Relaxed surfaces of Cs4NaWSnO3F9 (R3m)

Miller indices refer to the conventional cell with roughly a = 6.3 Å, c = 30.9 Å. A slab's termination, or an adsorbate's site, needn't be the most stable one. Unless it was free, the lattice is the bulk crystal's, which may come from another functional.

A (0001) slab (4 Cs, 9 F, 1 Na, 3 O, 1 Sn and 1 W atoms), relaxed in r2SCAN with the first 9 atoms held:
19
Lattice="6.2771 0 0 -3.1385 5.4361 0 0 0 24.8127" pbc="T T F"
F 0 2.007 11.217
F -1.401 4.433 11.217
F 1.401 4.433 11.217
Cs 3.139 1.812 11.292
Na 0 0 12.868
O 1.768 1.021 14.074
O 4.509 1.021 14.074
O 3.139 3.395 14.074
Cs 0 3.624 14.051
Cs 0 0 8.651
F -1.393 2.82 8.935
F 1.393 2.82 8.935
F 0 5.233 8.935
Sn 0 3.624 10.078
W 3.139 1.812 14.932
F 3.139 0.305 16.274
F 1.833 2.566 16.274
F 4.444 2.566 16.274
Cs 0 0 16.696

A (11-20) slab (16 Cs, 36 F, 4 Na, 12 O, 4 Sn and 4 W atoms), relaxed in r2SCAN:
76
Lattice="10.8722 0 0 3.6241 10.268 0 0 0 28.6527" pbc="T T F"
O 1.126 1.241 8.334
F 11.654 6.588 8.315
F 13.406 8.83 8.356
F 2.623 3.562 8.615
Cs 5.36 8.778 9.264
Cs 9.215 1.244 9.502
O 3.518 1.22 9.685
W 1.92 2.056 9.664
Cs 9.349 5.536 9.7
Sn 12.591 7.618 9.66
F 11.193 3.398 9.823
Cs 5.181 3.921 9.804
F 3.388 6.568 9.752
F 10.958 8.813 9.785
Na 9.019 10.204 9.971
O 1.124 1.193 11.042
F 6.428 6.434 11.1
F 11.81 6.525 11.123
F 13.405 8.78 11.099
F 2.666 3.405 11.187
F 8.027 8.643 11.222
O 6.504 1.305 11.304
F 8.04 3.488 11.321
F 8.853 6.41 12.622
Sn 7.191 7.456 12.598
F 5.578 8.623 12.597
Na 0.041 0.035 12.67
O 8.88 1.277 12.675
W 7.301 2.11 12.687
F 5.776 3.502 12.71
Cs 3.642 1.212 12.824
Cs 10.959 3.733 12.813
Cs 3.514 5.722 12.828
Cs 10.871 8.736 12.879
F 8.067 3.506 13.971
F 6.35 6.381 14.009
F 7.987 8.609 14.023
O 6.514 1.262 14.052
O 1.078 1.262 14.601
F 11.786 6.381 14.644
F 13.423 8.609 14.63
F 2.631 3.506 14.682
Cs 9.078 1.212 15.829
Cs 5.523 3.733 15.84
Cs 8.95 5.722 15.824
Cs 5.435 8.736 15.774
F 11.212 3.502 15.943
Na 5.477 0.035 15.983
O 3.444 1.277 15.977
W 1.865 2.11 15.965
F 3.417 6.41 16.031
Sn 12.627 7.456 16.054
F 11.014 8.623 16.056
O 1.068 1.305 17.349
F 2.604 3.488 17.331
F 13.463 8.643 17.43
F 8.102 3.405 17.466
F 6.374 6.525 17.529
O 6.56 1.193 17.611
F 11.864 6.434 17.552
F 7.968 8.78 17.553
Na 14.455 10.204 18.682
F 5.757 3.398 18.83
Cs 10.617 3.921 18.849
F 8.825 6.568 18.9
F 5.522 8.813 18.867
O 8.954 1.22 18.968
W 7.356 2.056 18.989
Cs 3.912 5.536 18.953
Sn 7.155 7.618 18.993
Cs 3.778 1.244 19.151
Cs 10.797 8.778 19.389
F 8.059 3.562 20.037
O 6.562 1.241 20.318
F 6.218 6.588 20.337
F 7.97 8.83 20.296

A (10-11) slab (16 Cs, 36 F, 4 Na, 12 O, 4 Sn and 4 W atoms), relaxed in r2SCAN with the first 26 atoms held:
76
Lattice="10.8888 0 0 3.6185 12.0213 0 0 0 27.0867" pbc="T T F"
F 10.871 3.283 11.854
F 12.68 9.294 11.854
Cs 10.069 0.247 12.033
Cs 11.878 6.258 12.033
O 2.33 0.73 12.328
O 3.35 4.116 12.328
O 4.14 6.74 12.328
O 5.159 10.126 12.328
F 5.962 4.761 12.661
F 7.772 10.771 12.661
Cs 5.413 1.648 12.891
Cs 7.222 7.659 12.891
Na 1.872 2.714 13.543
Na 3.681 8.725 13.543
F 8.213 0.805 14.38
Cs 8.35 4.042 14.356
F 10.023 6.816 14.38
Cs 10.159 10.053 14.356
F 10.871 1.468 14.818
F 11.872 4.796 14.818
F 12.68 7.479 14.818
F 13.682 10.807 14.818
Cs 4.194 5.293 15.122
Cs 6.004 11.303 15.122
O 3.35 2.269 15.344
O 5.159 8.28 15.344
Na 10.717 0.051 8.759
F 8.244 3.979 8.966
F 10.106 10.158 8.963
Cs 6.486 1.326 9.197
Cs 8.436 7.285 9.204
F 10.131 2.004 9.455
F 10.893 4.695 9.479
F 11.928 8.101 9.478
F 12.771 10.767 9.452
Cs 2.408 2.705 9.794
Cs 4.161 8.432 9.78
O 3.431 5.522 9.983
O 5.153 11.559 9.986
F 4.136 0.168 10.424
Sn 9.512 3.677 10.418
F 6.986 9.607 10.422
Sn 11.334 9.711 10.414
F 5.209 3.552 10.457
F 6.005 6.173 10.453
F 8.243 2.531 11.394
W 4.423 5.225 11.413
F 9.006 5.295 11.422
F 10.012 8.644 11.413
W 6.213 11.239 11.405
F 10.899 11.368 11.387
F 5.149 0.267 15.679
F 5.961 2.837 15.694
F 7.021 6.366 15.695
F 7.762 8.959 15.68
Sn 9.492 0.421 15.833
Sn 11.279 6.437 15.826
W 4.416 1.931 16.758
F 9.111 2.07 16.812
F 9.999 5.276 16.762
W 6.236 7.975 16.758
F 10.864 8.12 16.76
F 11.886 11.264 16.809
F 12.637 6.03 17.191
F 3.63 12.016 17.216
Cs 1.098 3.12 17.472
Cs 2.827 8.806 17.469
O 3.347 0.816 17.685
O 4.193 3.42 17.664
O 5.226 6.857 17.664
O 5.958 9.495 17.684
F 6.007 1.398 17.856
F 7.852 7.542 17.859
Cs 9.089 10.372 17.981
Cs 7.051 4.44 18.059
Na 5.436 11.476 18.368

A (10-14) slab (12 Cs, 27 F, 3 Na, 9 O, 3 Sn and 3 W atoms), relaxed in r2SCAN with the first 19 atoms held:
57
Lattice="6.2771 0 0 0 12.5685 0 0 0 29.342" pbc="T T F"
F 1.318 4.507 12.631
F 4.959 4.507 12.631
Cs 3.139 2.066 13.068
O 0 2.218 13.242
F 1.738 11.853 14.041
F 4.539 11.853 14.041
W 0 3.81 14.054
F 0 5.824 14.496
Cs 3.139 6.257 14.545
F 3.139 9.537 14.647
Cs 0 8.801 14.967
O 1.37 3.586 15.181
O 4.907 3.586 15.181
Sn 3.139 11.359 15.38
F 3.139 0.684 16.023
Cs 0 0.857 16.139
Na 3.139 3.189 16.711
F 1.71 10.964 16.668
F 4.567 10.964 16.668
F 1.828 1.576 8.321
F 4.449 1.576 8.321
Cs 0 11.701 8.297
O 3.139 11.799 8.818
W 3.139 0.79 9.629
F 1.42 8.575 9.846
F 4.857 8.575 9.846
Cs 0 3.115 10.02
F 3.139 2.849 10.23
Cs 3.139 5.796 10.434
F 0 6.272 10.483
O 1.767 0.541 10.782
O 4.51 0.541 10.782
Sn 0 8.13 11.115
Cs 3.139 10.301 11.491
F 0 10.039 11.787
Na 0 0.02 12.104
F 1.4 7.787 12.496
F 4.877 7.787 12.496
Cs 0 5.164 17.378
F 1.828 7.567 17.361
F 4.449 7.567 17.361
O 3.139 5.286 18.039
F 1.401 2.343 18.636
F 4.876 2.343 18.636
W 3.139 6.909 18.784
Cs 0 9.313 18.793
F 3.139 8.951 19.161
Cs 3.139 11.998 19.189
F 0 12.531 19.237
Sn 0 1.811 19.943
O 1.772 6.709 19.924
O 4.506 6.709 19.924
F 0 3.711 20.639
Cs 3.139 3.83 20.734
Na 0 5.931 20.83
F 1.447 1.374 21.18
F 4.83 1.374 21.18
